Relaxed structures from a DFT study of Rh substituting for Al at the Σ5 (310)[001] symmetric tilt grain boundary in CsCl-type RhAl

They can include metastable forms and reference structures, such as a clean host or a free molecule. Learned potentials proposed many of the starting structures, and made any amorphous part.

A periodic cell (Al77Rh79), relaxed in r2SCAN with the first 24 atoms held:
156
Lattice="8.9356 0 0 0 9.419 0 0 0 25.4271" pbc="T T T"
Rh 0 4.357 0
Rh 2.979 4.357 0
Rh 5.957 4.357 0
Al 1.489 8.92 0
Al 4.468 8.92 0
Al 7.446 8.92 0
Rh 0 1.324 1.293
Rh 2.979 1.324 1.293
Rh 5.957 1.324 1.293
Al 1.489 6.071 1.302
Al 4.468 6.071 1.302
Al 7.446 6.071 1.302
Al 1.489 3.238 1.938
Al 4.468 3.238 1.938
Al 7.446 3.238 1.938
Al 1.489 3.238 23.49
Al 4.468 3.238 23.49
Al 7.446 3.238 23.49
Rh 0 1.324 24.134
Rh 2.979 1.324 24.134
Rh 5.957 1.324 24.134
Al 1.489 6.071 24.125
Al 4.468 6.071 24.125
Al 7.446 6.071 24.125
Rh 2.979 7.957 2.078
Rh 5.957 7.958 2.076
Rh 8.935 7.957 2.079
Al 1.489 0.439 3.055
Al 4.468 0.438 3.056
Al 7.446 0.438 3.056
Rh 2.979 5.096 3.054
Rh 5.957 5.094 3.058
Rh 8.935 5.096 3.054
Rh 2.979 2.338 4.015
Rh 5.957 2.339 4.024
Rh 8.934 2.338 4.014
Al 1.489 7.046 3.97
Al 4.471 7.045 3.972
Al 7.442 7.045 3.972
Al 1.489 4.184 4.945
Rh 2.979 8.916 4.949
Rh 8.934 8.917 4.949
Al 4.467 4.186 4.952
Al 7.446 4.186 4.952
Rh 5.957 8.917 4.955
Al 1.488 1.395 5.875
Al 4.465 1.396 5.875
Al 7.447 1.396 5.875
Rh 2.981 6.091 5.852
Rh 5.956 6.087 5.868
Rh 8.932 6.091 5.851
Rh 2.98 3.274 6.833
Rh 8.932 3.274 6.832
Al 1.488 7.977 6.834
Al 4.466 7.97 6.843
Al 7.446 7.97 6.843
Rh 5.956 3.278 6.863
Rh 2.983 0.447 7.743
Rh 8.929 0.447 7.742
Al 1.488 5.186 7.739
Rh 5.956 0.455 7.761
Al 4.466 5.17 7.79
Al 7.445 5.17 7.789
Rh 0.001 7.032 8.684
Rh 2.974 7.032 8.684
Rh 5.955 7.031 8.699
Al 1.488 2.328 8.757
Al 4.471 2.33 8.754
Al 7.441 2.329 8.753
Rh 0.023 4.26 9.593
Rh 2.954 4.262 9.596
Al 1.487 8.903 9.643
Rh 5.956 4.265 9.71
Al 4.477 8.932 9.665
Al 7.433 8.931 9.663
Rh 8.922 1.35 10.569
Rh 2.989 1.352 10.57
Rh 5.956 1.453 10.68
Al 1.487 6.041 10.811
Al 4.45 6.135 10.755
Al 7.462 6.134 10.755
Al 4.309 3.35 11.423
Al 7.603 3.35 11.422
Rh 0.006 8.03 11.422
Rh 2.967 8.031 11.423
Rh 5.955 8.058 11.434
Rh 1.484 3.242 11.679
Al 4.447 0.503 12.684
Al 7.468 0.503 12.684
Al 1.489 0.619 12.666
Rh 5.958 5.067 12.706
Rh 3.01 5.3 12.829
Rh 8.905 5.305 12.835
Al 1.49 3.438 13.974
Al 4.459 3.421 14.015
Al 7.46 3.421 14.015
Rh 2.987 8.14 13.99
Rh 5.959 8.133 13.997
Rh 8.932 8.14 13.989
Al 1.491 6.241 14.711
Al 4.48 6.227 14.689
Al 7.438 6.228 14.692
Rh 2.989 1.499 14.776
Rh 5.959 1.502 14.758
Rh 8.93 1.499 14.775
Rh 0.008 4.335 15.793
Rh 2.974 4.335 15.792
Rh 5.959 4.346 15.775
Al 1.491 9.019 15.75
Al 4.468 9.021 15.759
Al 7.451 9.021 15.758
Al 1.491 2.39 16.668
Al 4.47 2.386 16.671
Al 7.448 2.387 16.671
Rh 0.002 7.107 16.741
Rh 2.981 7.107 16.741
Rh 5.959 7.106 16.736
Rh 0.004 0.512 17.669
Rh 2.977 0.512 17.668
Rh 5.959 0.515 17.662
Al 1.49 5.244 17.67
Al 4.468 5.243 17.663
Al 7.449 5.243 17.663
Rh 0.002 3.328 18.576
Rh 2.98 3.328 18.575
Rh 5.958 3.332 18.568
Al 1.49 8.03 18.592
Al 4.47 8.031 18.591
Al 7.447 8.031 18.59
Al 4.469 1.442 19.549
Al 7.447 1.442 19.549
Al 1.49 1.442 19.552
Rh 0 6.137 19.571
Rh 2.98 6.137 19.571
Rh 5.958 6.137 19.569
Al 1.49 4.221 20.477
Al 4.468 4.222 20.475
Al 7.448 4.222 20.475
Rh 0 8.954 20.474
Rh 2.98 8.954 20.474
Rh 5.958 8.955 20.472
Rh -0.001 2.367 21.406
Rh 2.98 2.367 21.406
Rh 5.957 2.367 21.404
Al 1.49 7.073 21.461
Al 4.468 7.073 21.46
Al 7.447 7.073 21.46
Al 1.49 0.458 22.369
Al 4.468 0.458 22.368
Al 7.447 0.458 22.369
Rh 0 5.113 22.37
Rh 2.979 5.114 22.37
Rh 5.957 5.113 22.368
Rh -0.001 7.968 23.352
Rh 2.978 7.968 23.352
Rh 5.957 7.967 23.351

A periodic cell (Al77Rh79), relaxed in r2SCAN with the first 24 atoms held:
156
Lattice="8.9356 0 0 0 9.419 0 0 0 25.4271" pbc="T T T"
Rh 0 4.357 0
Rh 2.979 4.357 0
Rh 5.957 4.357 0
Al 1.489 8.92 0
Al 4.468 8.92 0
Al 7.446 8.92 0
Rh 0 1.324 1.293
Rh 2.979 1.324 1.293
Rh 5.957 1.324 1.293
Al 1.489 6.071 1.302
Al 4.468 6.071 1.302
Al 7.446 6.071 1.302
Al 1.489 3.238 1.938
Al 4.468 3.238 1.938
Al 7.446 3.238 1.938
Al 1.489 3.238 23.49
Al 4.468 3.238 23.49
Al 7.446 3.238 23.49
Rh 0 1.324 24.134
Rh 2.979 1.324 24.134
Rh 5.957 1.324 24.134
Al 1.489 6.071 24.125
Al 4.468 6.071 24.125
Al 7.446 6.071 24.125
Rh -0.001 7.962 2.078
Rh 2.978 7.962 2.077
Rh 5.957 7.961 2.076
Al 1.489 0.446 3.057
Al 4.468 0.446 3.057
Al 7.445 0.446 3.056
Rh 2.978 5.103 3.057
Rh 5.957 5.104 3.058
Rh 8.934 5.103 3.057
Rh 0 2.353 4.021
Rh 2.978 2.353 4.02
Rh 5.957 2.353 4.021
Al 1.489 7.057 3.97
Al 4.468 7.057 3.97
Al 7.446 7.057 3.97
Al 1.489 4.205 4.947
Al 4.468 4.205 4.949
Al 7.445 4.205 4.949
Rh 2.979 8.933 4.951
Rh 5.957 8.932 4.951
Rh 8.934 8.933 4.952
Al 1.489 1.414 5.872
Al 4.469 1.416 5.872
Al 7.444 1.416 5.872
Rh -0.001 6.109 5.859
Rh 2.978 6.109 5.859
Rh 5.957 6.11 5.863
Al 1.489 7.996 6.839
Al 4.466 7.992 6.839
Al 7.447 7.992 6.839
Rh -0.001 3.306 6.851
Rh 2.978 3.306 6.851
Rh 5.957 3.306 6.855
Rh 2.983 0.476 7.739
Rh 8.93 0.476 7.739
Rh 5.956 0.473 7.751
Al 1.489 5.209 7.771
Al 4.463 5.205 7.779
Al 7.45 5.205 7.779
Al 1.488 2.363 8.723
Al 4.486 2.363 8.734
Al 7.426 2.363 8.734
Rh -0.001 7.056 8.691
Rh 2.977 7.056 8.691
Rh 5.956 7.058 8.698
Al 1.488 8.952 9.649
Rh 0.012 4.305 9.672
Rh 2.965 4.306 9.672
Rh 5.956 4.316 9.672
Al 4.476 8.951 9.652
Al 7.436 8.951 9.652
Rh 3.007 1.421 10.528
Rh 8.905 1.421 10.528
Rh 5.956 1.452 10.649
Al 1.488 6.163 10.801
Al 4.455 6.187 10.797
Al 7.457 6.186 10.798
Al 4.452 3.331 11.408
Al 7.46 3.33 11.408
Rh 0.008 8.107 11.427
Rh 2.969 8.105 11.427
Rh 5.956 8.108 11.438
Al 1.489 3.22 11.454
Al 4.338 0.527 12.714
Al 7.577 0.529 12.715
Rh 1.49 0.859 12.713
Rh 2.98 5.045 12.715
Rh 5.956 5.05 12.716
Rh 8.934 5.044 12.715
Al 1.49 3.22 13.976
Al 4.455 3.33 14.02
Al 7.462 3.329 14.02
Rh 0.011 8.103 13.999
Rh 2.971 8.102 13.999
Rh 5.959 8.106 13.988
Al 1.49 6.162 14.63
Al 4.457 6.186 14.633
Al 7.459 6.186 14.633
Rh 5.958 1.45 14.779
Rh 3.009 1.419 14.899
Rh 8.907 1.419 14.9
Rh 0.013 4.303 15.757
Rh 2.967 4.303 15.757
Rh 5.958 4.314 15.756
Al 1.49 8.95 15.778
Al 4.478 8.948 15.775
Al 7.439 8.948 15.775
Al 1.49 2.361 16.706
Al 4.487 2.361 16.694
Al 7.429 2.361 16.694
Rh 0.002 7.055 16.737
Rh 2.979 7.055 16.737
Rh 5.958 7.057 16.73
Al 4.465 5.204 17.65
Al 7.451 5.204 17.65
Rh 2.985 0.475 17.688
Rh 5.958 0.473 17.676
Rh 8.931 0.475 17.688
Al 1.49 5.207 17.657
Rh 0.001 3.305 18.577
Rh 2.979 3.305 18.577
Rh 5.958 3.305 18.573
Al 1.49 7.995 18.589
Al 4.467 7.991 18.588
Al 7.448 7.991 18.588
Al 1.49 1.413 19.555
Al 4.47 1.415 19.556
Al 7.445 1.415 19.556
Rh 0 6.109 19.57
Rh 2.979 6.109 19.569
Rh 5.957 6.109 19.565
Al 1.489 4.204 20.48
Al 4.469 4.205 20.479
Al 7.446 4.204 20.479
Rh -0.001 8.932 20.476
Rh 2.979 8.932 20.476
Rh 5.957 8.931 20.476
Rh 0 2.352 21.407
Rh 2.978 2.352 21.407
Rh 5.957 2.352 21.407
Al 1.489 7.057 21.457
Al 4.468 7.057 21.457
Al 7.446 7.057 21.457
Al 1.489 0.446 22.37
Al 4.468 0.446 22.37
Al 7.446 0.446 22.37
Rh 0 5.103 22.371
Rh 2.979 5.103 22.371
Rh 5.957 5.104 22.37
Rh 0 7.962 23.35
Rh 2.979 7.962 23.35
Rh 5.957 7.961 23.35

A periodic cell (Al77Rh79), relaxed in r2SCAN with the first 24 atoms held:
156
Lattice="8.9356 0 0 0 9.419 0 0 0 25.4271" pbc="T T T"
Rh 0 4.357 0
Rh 2.979 4.357 0
Rh 5.957 4.357 0
Al 1.489 8.92 0
Al 4.468 8.92 0
Al 7.446 8.92 0
Rh 0 1.324 1.293
Rh 2.979 1.324 1.293
Rh 5.957 1.324 1.293
Al 1.489 6.071 1.302
Al 4.468 6.071 1.302
Al 7.446 6.071 1.302
Al 1.489 3.238 1.938
Al 4.468 3.238 1.938
Al 7.446 3.238 1.938
Al 1.489 3.238 23.49
Al 4.468 3.238 23.49
Al 7.446 3.238 23.49
Rh 0 1.324 24.134
Rh 2.979 1.324 24.134
Rh 5.957 1.324 24.134
Al 1.489 6.071 24.125
Al 4.468 6.071 24.125
Al 7.446 6.071 24.125
Rh 0.001 7.966 2.072
Rh 2.978 7.966 2.072
Rh 5.957 7.966 2.073
Rh 2.978 5.111 3.049
Al 1.489 0.453 3.057
Al 4.468 0.451 3.059
Al 7.445 0.452 3.059
Rh 5.957 5.111 3.052
Rh 8.935 5.111 3.05
Rh 2.979 2.359 4.004
Rh 5.956 2.362 4.014
Rh 8.934 2.359 4.004
Al 1.489 7.071 3.965
Al 4.467 7.074 3.965
Al 7.446 7.074 3.965
Al 1.488 4.214 4.941
Al 4.467 4.215 4.941
Al 7.446 4.215 4.941
Rh 2.978 8.947 4.952
Rh 5.956 8.947 4.96
Rh 8.935 8.947 4.952
Rh 2.98 6.131 5.841
Rh 5.956 6.13 5.846
Rh 8.933 6.131 5.842
Al 1.488 1.433 5.865
Al 4.469 1.433 5.87
Al 7.443 1.433 5.87
Rh 2.983 3.308 6.808
Rh 5.956 3.326 6.846
Rh 8.929 3.308 6.807
Al 1.488 8.017 6.845
Al 4.467 8.015 6.854
Al 7.445 8.016 6.855
Al 1.488 5.249 7.742
Al 4.478 5.241 7.746
Al 7.434 5.241 7.747
Rh 2.98 0.509 7.752
Rh 5.956 0.513 7.764
Rh 8.931 0.509 7.752
Al 1.488 2.376 8.728
Al 4.474 2.387 8.748
Al 7.437 2.387 8.748
Rh 2.978 7.092 8.693
Rh 5.955 7.092 8.698
Rh 8.934 7.091 8.695
Rh 2.991 4.303 9.528
Rh 8.92 4.302 9.529
Al 1.487 9.006 9.632
Rh 5.956 4.36 9.668
Al 4.467 9.013 9.67
Al 7.443 9.013 9.67
Rh 0.003 1.528 10.657
Rh 2.971 1.528 10.658
Rh 5.954 1.496 10.664
Al 4.341 6.188 10.816
Al 7.57 6.187 10.816
Rh 1.487 6.122 10.883
Al 4.428 3.429 11.403
Al 7.482 3.428 11.403
Al 1.487 3.545 11.372
Rh 5.955 8.075 11.413
Rh 0.02 8.208 11.436
Rh 2.953 8.208 11.435
Al 4.478 0.503 12.711
Al 7.436 0.504 12.711
Al 1.489 0.55 12.727
Rh 5.957 5.084 12.738
Rh 0.023 5.072 12.92
Rh 2.957 5.072 12.919
Al 1.491 3.305 14.025
Al 4.474 3.328 14.02
Al 7.443 3.328 14.02
Rh 0 8.06 14.005
Rh 2.981 8.06 14.004
Rh 5.959 8.066 14.01
Al 1.49 6.17 14.748
Al 4.477 6.161 14.703
Al 7.44 6.161 14.703
Rh 2.984 1.424 14.801
Rh 5.959 1.434 14.795
Rh 8.934 1.424 14.802
Rh 2.987 4.27 15.813
Rh 5.958 4.283 15.793
Rh 8.93 4.27 15.813
Al 1.491 8.945 15.767
Al 4.469 8.946 15.77
Al 7.448 8.946 15.77
Al 1.49 2.332 16.696
Al 4.47 2.332 16.694
Al 7.446 2.332 16.695
Rh 2.982 7.05 16.757
Rh 5.958 7.046 16.754
Rh 8.935 7.05 16.757
Rh 0.002 0.462 17.678
Rh 2.979 0.462 17.678
Rh 5.958 0.461 17.676
Al 1.49 5.19 17.678
Al 4.469 5.192 17.679
Al 7.447 5.192 17.678
Rh 0 3.286 18.587
Rh 2.98 3.286 18.587
Rh 5.958 3.287 18.583
Al 1.49 7.986 18.603
Al 4.47 7.987 18.604
Al 7.446 7.987 18.604
Al 1.49 1.405 19.56
Al 4.468 1.405 19.559
Al 7.447 1.404 19.559
Rh 0 6.101 19.581
Rh 2.979 6.101 19.581
Rh 5.957 6.099 19.581
Al 1.49 4.192 20.486
Al 4.468 4.192 20.485
Al 7.447 4.192 20.485
Rh 0.001 8.926 20.482
Rh 2.979 8.926 20.481
Rh 5.957 8.926 20.481
Rh -0.001 2.345 21.41
Rh 2.979 2.345 21.41
Rh 5.957 2.345 21.41
Al 1.489 7.052 21.465
Al 4.468 7.052 21.465
Al 7.446 7.052 21.465
Al 1.489 0.444 22.376
Al 4.468 0.444 22.375
Al 7.446 0.444 22.375
Rh 0 5.099 22.375
Rh 2.979 5.099 22.376
Rh 5.957 5.099 22.375
Rh 2.978 7.96 23.353
Rh 5.956 7.96 23.354
Rh 8.935 7.96 23.353

A periodic cell (Al77Rh79), relaxed in r2SCAN with the first 24 atoms held:
156
Lattice="8.9356 0 0 0 9.419 0 0 0 25.4271" pbc="T T T"
Rh 0 4.357 0
Rh 2.979 4.357 0
Rh 5.957 4.357 0
Al 1.489 8.92 0
Al 4.468 8.92 0
Al 7.446 8.92 0
Rh 0 1.324 1.293
Rh 2.979 1.324 1.293
Rh 5.957 1.324 1.293
Al 1.489 6.071 1.302
Al 4.468 6.071 1.302
Al 7.446 6.071 1.302
Al 1.489 3.238 1.938
Al 4.468 3.238 1.938
Al 7.446 3.238 1.938
Al 1.489 3.238 23.49
Al 4.468 3.238 23.49
Al 7.446 3.238 23.49
Rh 0 1.324 24.134
Rh 2.979 1.324 24.134
Rh 5.957 1.324 24.134
Al 1.489 6.071 24.125
Al 4.468 6.071 24.125
Al 7.446 6.071 24.125
Rh -0.001 7.962 2.069
Rh 2.979 7.962 2.069
Rh 5.957 7.962 2.074
Al 1.489 0.443 3.055
Al 4.467 0.446 3.057
Al 7.447 0.446 3.057
Rh 0 5.103 3.054
Rh 2.978 5.103 3.054
Rh 5.957 5.104 3.056
Rh 0.002 2.355 4.016
Rh 2.976 2.355 4.016
Rh 5.956 2.356 4.017
Al 1.489 7.061 3.969
Al 4.464 7.058 3.966
Al 7.449 7.058 3.966
Rh 0.001 8.93 4.938
Rh 2.977 8.93 4.937
Rh 5.957 8.932 4.948
Al 1.489 4.208 4.953
Al 4.463 4.205 4.954
Al 7.45 4.205 4.955
Al 1.488 1.417 5.867
Al 4.475 1.423 5.862
Al 7.437 1.424 5.862
Rh 0.003 6.117 5.852
Rh 2.974 6.117 5.852
Rh 5.956 6.113 5.851
Al 4.468 7.994 6.835
Al 7.444 7.994 6.835
Rh 0.005 3.308 6.854
Rh 2.972 3.308 6.854
Rh 5.956 3.307 6.854
Al 1.488 8.013 6.894
Rh 3.016 0.494 7.699
Rh 8.896 0.493 7.7
Rh 5.956 0.481 7.755
Al 1.488 5.207 7.766
Al 4.467 5.205 7.758
Al 7.446 5.205 7.758
Al 4.46 2.349 8.748
Al 7.451 2.349 8.748
Rh 3.004 7.033 8.702
Rh 8.909 7.032 8.703
Rh 5.956 7.06 8.689
Al 1.488 2.264 8.785
Al 4.425 8.976 9.647
Al 7.486 8.975 9.647
Rh 0.001 4.292 9.654
Rh 2.975 4.293 9.653
Rh 5.956 4.306 9.65
Rh 1.488 9.005 9.662
Rh 5.955 1.446 10.627
Rh 3.017 1.468 10.72
Rh 8.894 1.467 10.722
Al 1.488 6.202 10.748
Al 4.472 6.163 10.77
Al 7.439 6.164 10.77
Al 1.488 3.365 11.415
Al 4.479 3.36 11.417
Al 7.432 3.359 11.417
Rh 5.955 8.095 11.408
Rh 3.016 8.061 11.469
Rh 8.896 8.063 11.47
Al 1.49 0.49 12.706
Al 4.479 0.504 12.727
Al 7.434 0.504 12.728
Rh 0 5.069 12.729
Rh 2.977 5.068 12.729
Rh 5.956 5.056 12.723
Al 1.491 3.349 14.022
Al 4.465 3.343 14.02
Al 7.452 3.343 14.02
Rh 0.003 8.083 14.021
Rh 2.978 8.083 14.019
Rh 5.959 8.084 13.997
Al 1.49 6.172 14.67
Al 4.468 6.173 14.66
Al 7.448 6.173 14.661
Rh 0.003 1.451 14.8
Rh 2.979 1.451 14.8
Rh 5.959 1.451 14.798
Rh 0.001 4.308 15.781
Rh 2.98 4.308 15.781
Rh 5.958 4.308 15.775
Al 1.491 8.969 15.786
Al 4.472 8.963 15.771
Al 7.445 8.963 15.772
Al 1.49 2.353 16.688
Al 4.468 2.353 16.687
Al 7.448 2.353 16.687
Rh 0.003 7.062 16.747
Rh 2.979 7.062 16.746
Rh 5.958 7.061 16.737
Rh 0 0.478 17.675
Rh 2.981 0.477 17.676
Rh 5.958 0.477 17.673
Al 1.49 5.21 17.67
Al 4.469 5.209 17.668
Al 7.447 5.21 17.668
Rh 0.001 3.301 18.576
Rh 2.98 3.301 18.576
Rh 5.958 3.301 18.574
Al 1.49 7.996 18.596
Al 4.469 7.996 18.593
Al 7.447 7.996 18.593
Al 1.49 1.415 19.556
Al 4.469 1.416 19.556
Al 7.446 1.416 19.556
Rh 0 6.109 19.575
Rh 2.979 6.11 19.575
Rh 5.957 6.111 19.571
Al 1.49 4.202 20.481
Al 4.468 4.202 20.48
Al 7.446 4.202 20.48
Rh 0 8.934 20.476
Rh 2.979 8.934 20.476
Rh 5.957 8.934 20.474
Rh 0 2.351 21.407
Rh 2.978 2.351 21.407
Rh 5.957 2.352 21.407
Al 1.489 7.058 21.462
Al 4.468 7.058 21.46
Al 7.446 7.058 21.46
Al 1.489 0.447 22.372
Al 4.468 0.447 22.372
Al 7.446 0.447 22.372
Rh 0 5.103 22.373
Rh 2.979 5.102 22.372
Rh 5.957 5.104 22.37
Rh 5.957 7.962 23.349
Rh 2.978 7.961 23.35
Rh 8.935 7.962 23.35

A periodic cell (Al77Rh79), relaxed in r2SCAN with the first 24 atoms held:
156
Lattice="8.9356 0 0 0 9.419 0 0 0 25.4271" pbc="T T T"
Rh 0 4.357 0
Rh 2.979 4.357 0
Rh 5.957 4.357 0
Al 1.489 8.92 0
Al 4.468 8.92 0
Al 7.446 8.92 0
Rh 0 1.324 1.293
Rh 2.979 1.324 1.293
Rh 5.957 1.324 1.293
Al 1.489 6.071 1.302
Al 4.468 6.071 1.302
Al 7.446 6.071 1.302
Al 1.489 3.238 1.938
Al 4.468 3.238 1.938
Al 7.446 3.238 1.938
Al 1.489 3.238 23.49
Al 4.468 3.238 23.49
Al 7.446 3.238 23.49
Rh 0 1.324 24.134
Rh 2.979 1.324 24.134
Rh 5.957 1.324 24.134
Al 1.489 6.071 24.125
Al 4.468 6.071 24.125
Al 7.446 6.071 24.125
Rh 2.979 7.957 2.078
Rh 5.957 7.958 2.076
Rh 8.935 7.957 2.079
Al 1.489 0.439 3.055
Al 4.468 0.438 3.056
Al 7.446 0.438 3.056
Rh 2.979 5.096 3.054
Rh 5.957 5.094 3.058
Rh 8.935 5.096 3.054
Rh 2.979 2.338 4.015
Rh 5.957 2.339 4.024
Rh 8.934 2.338 4.015
Al 1.489 7.046 3.97
Al 4.471 7.045 3.972
Al 7.442 7.045 3.972
Al 1.489 4.184 4.945
Rh 2.979 8.916 4.949
Rh 8.934 8.916 4.949
Al 4.467 4.186 4.952
Al 7.446 4.186 4.952
Rh 5.957 8.917 4.955
Al 1.488 1.395 5.875
Al 4.465 1.396 5.875
Al 7.447 1.396 5.875
Rh 2.981 6.091 5.852
Rh 5.956 6.087 5.868
Rh 8.932 6.091 5.851
Rh 2.98 3.274 6.833
Rh 8.932 3.274 6.832
Al 1.488 7.976 6.834
Al 4.466 7.97 6.843
Al 7.446 7.97 6.843
Rh 5.956 3.278 6.863
Rh 2.983 0.447 7.743
Rh 8.929 0.447 7.742
Al 1.488 5.186 7.739
Rh 5.956 0.455 7.761
Al 4.466 5.17 7.79
Al 7.445 5.17 7.789
Rh 0.001 7.032 8.684
Rh 2.974 7.032 8.684
Rh 5.955 7.031 8.699
Al 1.488 2.328 8.757
Al 4.471 2.329 8.754
Al 7.441 2.329 8.753
Rh 0.023 4.26 9.593
Rh 2.953 4.261 9.596
Al 1.488 8.903 9.643
Rh 5.956 4.265 9.71
Al 4.477 8.932 9.665
Al 7.433 8.931 9.663
Rh 8.922 1.35 10.569
Rh 2.989 1.351 10.57
Rh 5.956 1.453 10.68
Al 1.487 6.041 10.811
Al 4.45 6.135 10.755
Al 7.462 6.134 10.755
Al 4.309 3.35 11.423
Al 7.603 3.35 11.422
Rh 0.006 8.03 11.422
Rh 2.967 8.031 11.423
Rh 5.955 8.058 11.434
Rh 1.484 3.241 11.679
Al 4.447 0.503 12.684
Al 7.468 0.503 12.684
Al 1.489 0.619 12.666
Rh 5.958 5.066 12.706
Rh 3.01 5.3 12.829
Rh 8.905 5.305 12.835
Al 1.491 3.438 13.975
Al 4.459 3.42 14.015
Al 7.461 3.421 14.015
Rh 2.987 8.14 13.99
Rh 5.959 8.133 13.997
Rh 8.932 8.14 13.989
Al 1.491 6.241 14.711
Al 4.48 6.227 14.689
Al 7.438 6.228 14.692
Rh 2.989 1.499 14.776
Rh 5.959 1.502 14.758
Rh 8.93 1.499 14.775
Rh 0.008 4.335 15.793
Rh 2.974 4.335 15.793
Rh 5.959 4.346 15.775
Al 1.491 9.019 15.751
Al 4.468 9.021 15.759
Al 7.451 9.021 15.758
Al 1.491 2.389 16.668
Al 4.47 2.386 16.671
Al 7.448 2.387 16.671
Rh 0.002 7.107 16.741
Rh 2.981 7.107 16.741
Rh 5.959 7.106 16.736
Rh 0.004 0.512 17.669
Rh 2.977 0.512 17.668
Rh 5.959 0.515 17.662
Al 1.49 5.244 17.671
Al 4.468 5.243 17.663
Al 7.449 5.243 17.663
Rh 0.002 3.328 18.576
Rh 2.98 3.328 18.575
Rh 5.958 3.332 18.568
Al 1.49 8.03 18.592
Al 4.47 8.031 18.591
Al 7.447 8.031 18.59
Al 4.469 1.442 19.549
Al 7.447 1.442 19.549
Al 1.49 1.442 19.552
Rh 0 6.137 19.571
Rh 2.98 6.137 19.571
Rh 5.958 6.137 19.569
Al 1.49 4.221 20.477
Al 4.468 4.222 20.475
Al 7.448 4.222 20.475
Rh 0 8.954 20.474
Rh 2.98 8.954 20.474
Rh 5.958 8.955 20.472
Rh -0.001 2.367 21.406
Rh 2.98 2.367 21.406
Rh 5.957 2.367 21.404
Al 1.49 7.073 21.461
Al 4.468 7.073 21.46
Al 7.447 7.073 21.46
Al 1.49 0.458 22.369
Al 4.468 0.458 22.368
Al 7.447 0.458 22.369
Rh 0 5.113 22.37
Rh 2.979 5.113 22.37
Rh 5.957 5.113 22.368
Rh -0.001 7.968 23.352
Rh 2.978 7.968 23.352
Rh 5.957 7.967 23.351
